Relaxed surfaces of CaY2Se4 (I-42d)

Miller indices refer to the conventional cell with roughly a = 8.7 Å, c = 8.7 Å. A slab's termination, or an adsorbate's site, needn't be the most stable one. Unless it was free, the lattice is the bulk crystal's, which may come from another functional.

A (211) slab (6 Ca, 24 Se and 12 Y atoms), relaxed in r2SCAN+rVV10 with the first 16 atoms held:
42
Lattice="7.5537 0 0 0.0142 12.338 0 0 0 25.9353" pbc="T T F"
Se 1.559 4.555 11.165
Se 5.281 6.229 11.21
Se 2.935 11.525 11.714
Se 6.712 11.522 11.709
Ca 1.254 1.534 12.136
Y 5.046 9.239 12.132
Se 2.824 7.635 12.947
Se 6.535 3.141 12.985
Y 3.769 4.625 13.03
Ca 7.554 6.16 13.026
Y 5.024 0.762 13.463
Y 1.269 10.016 13.479
Se 2.813 2.341 14.457
Se 6.601 8.507 14.459
Se 4.081 10.721 14.725
Se 0.235 0.057 14.77
Se 3.036 0.429 7.653
Se 4.326 4.99 8.116
Se 0.608 5.3 8.066
Ca 6.125 7.232 8.56
Y 2.41 3.037 8.661
Se 4.065 9.244 9.239
Se 0.082 1.431 9.273
Y 1.575 11.149 9.396
Ca 5.06 12.297 9.517
Y 2.57 6.775 9.77
Y 6.383 3.886 10
Se 0.421 8.66 10.224
Se 4.08 2.35 10.878
Se 5.249 5.506 15.153
Se 1.611 5.429 15.66
Ca 3.504 7.862 15.814
Y 0.034 2.981 16.129
Y 6.336 10.644 16.467
Ca 2.56 12.293 16.605
Se 5.318 1.157 16.658
Se 1.317 9.472 16.765
Y 3.88 3.595 16.911
Y 6.99 6.844 16.944
Se 5.197 8.666 17.988
Se 1.78 2.229 18.088
Se 6.241 4.472 18.217

A (100) slab (6 Ca, 24 Se and 12 Y atoms), relaxed in r2SCAN+rVV10:
42
Lattice="8.7181 0 0 0 8.7304 0 0 0 28.3772" pbc="T T F"
Ca 3.851 2.266 7.901
Se 1.254 3.109 8.083
Se 3.215 8.231 8.214
Se 4.918 4.833 9.018
Y 2.149 5.653 9.086
Se 8.113 6.141 9.236
Y 5.604 7.597 9.813
Y 7.664 3.42 9.853
Se 8.087 0.625 10.35
Se 5.007 1.661 10.404
Y 2.135 1.046 10.863
Se 1.623 3.823 11.415
Se 2.789 7.084 11.461
Ca 4.407 4.341 11.984
Ca 8.701 6.593 12.061
Se 7.207 3.889 12.626
Se 5.908 7.103 12.594
Y 6.589 1.129 12.942
Se 0.635 0.535 13.536
Se 3.801 1.656 13.562
Y 1.156 3.274 14.189
Y 3.341 7.639 14.189
Se 3.801 4.892 14.815
Se 0.635 6.013 14.842
Y 6.589 5.419 15.435
Se 7.207 2.659 15.751
Se 5.908 8.175 15.783
Ca 8.701 8.685 16.316
Ca 4.407 2.207 16.393
Se 2.789 8.194 16.917
Se 1.623 2.725 16.962
Y 2.135 5.502 17.514
Se 5.007 4.887 17.973
Se 8.087 5.923 18.027
Y 7.664 3.128 18.525
Y 5.604 7.681 18.564
Se 8.113 0.407 19.141
Y 2.149 0.895 19.291
Se 4.918 1.715 19.36
Se 3.215 7.047 20.163
Se 1.254 3.439 20.294
Ca 3.851 4.282 20.477

A (211) slab (6 Ca, 24 Se and 12 Y atoms), relaxed in r2SCAN+rVV10 with the first 18 atoms held:
42
Lattice="7.5537 0 0 0.0142 12.338 0 0 0 25.7136" pbc="T T F"
Se 1.556 2.335 10.944
Se 5.335 8.507 10.942
Se 6.59 4.549 11.21
Se 2.758 6.224 11.255
Se 0.413 11.519 11.759
Se 4.19 11.516 11.754
Ca 6.285 1.528 12.181
Y 2.523 9.233 12.177
Se 4.012 3.135 13.03
Se 0.302 7.629 12.992
Y 1.247 4.619 13.075
Ca 5.031 6.155 13.071
Y 2.501 0.756 13.508
Y 6.3 10.01 13.524
Se 0.29 2.335 14.502
Se 4.078 8.501 14.504
Se 5.266 0.052 14.815
Se 1.559 10.715 14.77
Se 4.771 10.218 7.565
Se 0.711 0.596 7.673
Se 5.637 5.455 8.148
Se 1.798 5.113 8.165
Ca 3.804 7.714 8.514
Y 7.503 3.069 8.699
Ca 2.968 11.901 9.018
Y 6.69 11.187 9.14
Se 5.192 1.556 9.404
Se 1.426 9.212 9.403
Y 3.814 3.989 9.847
Y 0.025 6.786 9.841
Y 4.957 2.876 15.76
Se 6.649 5.419 15.829
Ca 1.139 7.852 15.798
Se 2.924 5.207 15.891
Y 3.759 10.757 16.517
Ca 7.545 12.267 16.638
Se 2.75 1.245 16.933
Y 0.969 3.438 16.89
Y 4.736 7.281 16.856
Se 6.413 9.52 16.917
Se 6.434 2.192 18.07
Se 2.76 8.693 18.093

A (112) slab (6 Ca, 24 Se and 12 Y atoms), relaxed in r2SCAN+rVV10 with the first 18 atoms held:
42
Lattice="7.5537 0 0 0 12.3293 0 0 0 25.6377" pbc="T T F"
Se 4.781 1.538 10.863
Se 1.005 7.708 10.863
Se 3.461 9.915 11.213
Se 7.238 11.661 11.213
Se 2.096 4.621 11.635
Se 5.872 4.626 11.635
Y 7.547 2.319 12.126
Y 3.77 6.928 12.126
Se 2.204 0.668 12.997
Se 5.981 8.579 12.997
Y 1.24 10.011 13.009
Y 5.017 11.566 13.009
Ca 3.763 3.082 13.458
Ca 7.539 6.165 13.458
Se 6.036 1.544 14.425
Se 2.259 7.703 14.425
Se 0.938 3.751 14.775
Se 4.715 5.496 14.775
Se 5.602 3.283 7.692
Se 1.825 5.964 7.692
Se 0.725 10.658 8.042
Se 4.502 10.919 8.042
Y 6.32 0.621 8.652
Y 2.544 8.626 8.652
Y 3.536 4.205 9.222
Y 7.312 5.042 9.222
Se 1.043 2.364 9.367
Se 4.82 6.883 9.367
Ca 6.299 9.341 9.73
Ca 2.522 12.235 9.73
Se 7.216 10.714 15.59
Se 3.439 10.862 15.59
Y 1.309 0.986 15.704
Y 5.086 8.261 15.704
Y 6.256 3.813 16.476
Y 2.479 5.434 16.476
Ca 5.299 0.289 16.885
Se 3.576 2.691 16.898
Se 7.353 6.556 16.898
Ca 1.522 8.958 16.885
Se 7.432 1.797 17.97
Se 3.655 7.45 17.97

A (110) slab (8 Ca, 32 Se and 16 Y atoms), relaxed in r2SCAN+rVV10 with the first 18 atoms held:
56
Lattice="7.5537 0 0 -2.5368 14.25 0 0 0 27.6293" pbc="T T F"
Se 2.758 2.595 12.271
Se 4.012 6.158 12.276
Se 5.266 9.72 12.271
Se -1.033 13.283 12.276
Y -0.007 1.332 13.051
Se 6.59 4.024 13.146
Y 2.501 8.457 13.051
Se 1.544 11.149 13.146
Ca 3.777 0 13.815
Ca -1.268 7.125 13.815
Se 1.556 5.808 14.483
Se 4.064 12.933 14.483
Y 3.777 4.012 14.578
Y -1.268 11.137 14.578
Se 1.667 1.823 15.358
Se 5.444 1.823 15.353
Se 0.399 8.948 15.353
Se 4.175 8.948 15.358
Ca 1.566 3.701 7.992
Se 3.906 2.061 8.178
Se -1.009 9.202 8.265
Y 6.006 0.293 8.833
Y 1.073 7.637 8.9
Se 3.113 5.7 9.023
Se -2.065 12.748 9.033
Se -0.637 5.392 9.056
Se 1.688 12.527 9.121
Y 2.488 0.346 10.026
Se 0.278 2.212 9.973
Y 5.103 7.675 10.048
Se 2.841 9.404 10.057
Ca 5.025 3.656 10.523
Ca -0.081 10.813 10.554
Y 3.714 11.951 11.353
Se 5.318 0.475 11.503
Y 1.268 4.908 11.534
Se 0.266 7.575 11.535
Y 0.001 4.005 16.1
Se 5.343 5.819 16.083
Se 0.294 12.956 16.127
Y 2.581 11.151 16.294
Ca 2.379 7.307 17.132
Ca 4.935 14.24 17.069
Y 3.758 1.209 17.527
Se 2.823 3.963 17.605
Y -1.303 8.535 17.63
Se 5.306 11.198 17.613
Se 2.663 13.223 18.511
Se 6.199 2.561 18.599
Se 0.207 5.975 18.574
Se 1.188 9.707 18.612
Y 5.132 5.154 18.71
Y 0.107 12.185 18.801
Se 4.255 7.589 19.371
Se 1.772 0.55 19.451
Ca 1.046 3.303 19.643

A (213) slab (10 Ca, 40 Se and 20 Y atoms), relaxed in r2SCAN+rVV10 with the first 28 atoms held:
70
Lattice="7.5537 0 0 -2.5226 18.8339 0 0 0 28.2017" pbc="T T F"
Se 7.238 0.94 11.984
Se 5.981 10.358 11.987
Y -0.007 4.046 12.316
Se 0.938 18.06 12.314
Se -1.518 15.827 12.388
Ca -0.014 8.075 12.897
Se 2.204 2.591 13.483
Ca 3.763 5.048 13.48
Se 2.259 9.769 13.555
Se -0.427 12.941 13.731
Se 3.35 12.947 13.73
Y 5.017 1.187 13.766
Y 1.247 15.3 13.776
Y -1.283 18.494 14.06
Se 4.715 7.668 14.316
Se 3.458 17.085 14.319
Se 0.938 5.954 14.646
Y 5.024 10.774 14.648
Se 6.036 3.72 14.72
Ca 5.017 14.802 15.229
Se -0.319 9.318 15.815
Ca 1.24 11.775 15.812
Se -0.264 16.496 15.887
Se 3.35 0.84 16.062
Se 7.127 0.835 16.063
Y 1.247 3.193 16.109
Y 2.494 7.914 16.098
Y 6.271 6.387 16.392
Se 5.725 4.148 7.872
Se 4.784 7.746 8.716
Se 1.979 18.449 9.007
Ca 6.037 10.448 9.078
Se -1.795 18.146 9.057
Y 6.384 1.676 9.239
Y -0.244 6.362 9.277
Se 1.145 3.633 9.547
Y 3.874 5.048 9.626
Se -0.538 13.25 9.574
Se 0.849 8.994 9.781
Se 3.415 11.428 9.909
Y 0.099 16.365 10.066
Ca 2.477 1.212 10.464
Ca 3.752 17.232 11.032
Y 3.483 8.779 11.106
Se 2.293 14.763 11.095
Se 4.787 2.925 11.269
Se 2.026 6.275 11.418
Y 1.207 11.925 11.534
Y 5.021 13.199 11.515
Se 5.84 6.135 11.554
Se 3.482 5.061 16.526
Se 2.192 14.407 16.542
Se -1.576 12.635 16.902
Se 3.504 10.468 16.99
Y 2.536 17.226 16.995
Ca 5.03 2.741 17.411
Ca -0.913 18.558 18.119
Se -0.311 4.416 18.172
Y -0.083 14.717 18.248
Y -1.297 10.041 18.395
Se 4.821 15.875 18.427
Se 4.53 7.555 18.574
Y 3.727 13.069 18.57
Se 0.79 7.776 18.653
Y 2.269 5.338 18.931
Se 2.584 2.601 19.033
Se 1.051 12.09 19.166
Se 1.105 16.967 19.354
Ca 2.717 9.68 19.613
Se 4.87 11.357 20.419

A (111) slab (10 Ca, 40 Se and 20 Y atoms), relaxed in r2SCAN+rVV10 with the first 28 atoms held:
70
Lattice="12.3293 0 0 6.1646 10.6875 0 0 0 29.2587" pbc="T T F"
Ca 3.082 0.015 12.386
Y 8.483 6.691 12.391
Y 17.73 9.371 12.38
Se 10.785 4.545 12.629
Se 3.751 3.117 12.686
Se 14.743 8.457 12.69
Se 7.703 1.755 12.796
Y 3.846 5.81 13.639
Ca 12.329 7.142 13.645
Y 13.093 3.13 13.65
Se 10.791 0.984 13.888
Se 6.833 4.897 13.949
Se 11.661 10.243 13.945
Se 7.708 8.882 14.055
Y 5.401 2.249 14.898
Ca 9.247 3.581 14.903
Y 14.648 10.257 14.909
Se 16.95 8.111 15.147
Se 2.414 1.336 15.208
Se 9.915 6.683 15.204
Se 13.868 5.321 15.314
Ca 12.329 0.02 16.162
Y 6.928 6.696 16.168
Y 10.011 9.376 16.157
Se 4.626 4.55 16.406
Se 11.661 3.122 16.463
Se 12.998 8.462 16.467
Se 7.708 1.76 16.573
Se 2.449 0.939 7.636
Se 9.44 6.951 7.641
Ca 12.312 0.447 8.741
Se 4.568 4.86 8.67
Y 9.986 9.437 8.743
Se 12.836 8.307 8.83
Se 11.828 3.277 8.867
Y 6.993 6.409 8.888
Y 2.537 2.975 9.673
Y 11.325 5.892 9.704
Ca 15.314 7.202 9.896
Se 15.981 10.354 10.056
Se 4.864 1.043 10.152
Se 8.538 4.646 10.217
Se 7.536 8.865 10.197
Y 13.034 10.093 11.14
Y 10.183 2.262 11.183
Ca 6.05 3.605 11.161
Se 13.854 5.246 11.34
Se 10.695 8.134 11.441
Se 13.039 1.337 11.451
Se 5.467 6.691 11.468
Y 2.099 3.185 17.394
Ca 15.521 7.001 17.44
Se 8.552 4.872 17.614
Y 11.688 5.874 17.662
Se 7.765 8.905 17.735
Se 4.476 1.212 17.91
Se 15.953 10.051 18.11
Y 13.084 10.481 18.526
Ca 6.176 3.598 18.645
Y 9.951 2.498 18.8
Se 10.915 8.388 19.049
Se 14.018 5.282 19.071
Se 5.707 6.533 19.124
Se 12.843 1.292 19.216
Y 5.833 9.269 19.716
Y 8.66 6.75 19.784
Ca 9.113 10.536 19.914
Se 10.629 4.798 20.221
Se 7.676 1.757 20.305
Se 7.75 8.713 21.583
